Relaxed surfaces of MoS2 (P63/mmc)

Miller indices refer to the conventional cell with roughly a = 3.2 Å, c = 12.3 Å. A slab's termination, or an adsorbate's site, needn't be the most stable one. Unless it was free, the lattice is the bulk crystal's, which may come from another functional.

A (0001) slab (4 Mo and 8 S atoms), relaxed in r2SCAN+rVV10 with the first 6 atoms held:
12
Lattice="3.1741 0 0 -1.5871 2.7489 0 0 0 36.4136" pbc="T T F"
S 1.587 0.916 13.532
Mo 0 1.833 15.086
S 1.587 0.916 16.639
S 0 1.833 19.775
Mo 1.587 0.916 21.328
S 0 1.833 22.881
S 0 1.833 7.295
Mo 1.587 0.916 8.85
S 0 1.833 10.406
S 1.587 0.916 26.008
Mo 0 1.833 27.564
S 1.587 0.916 29.119
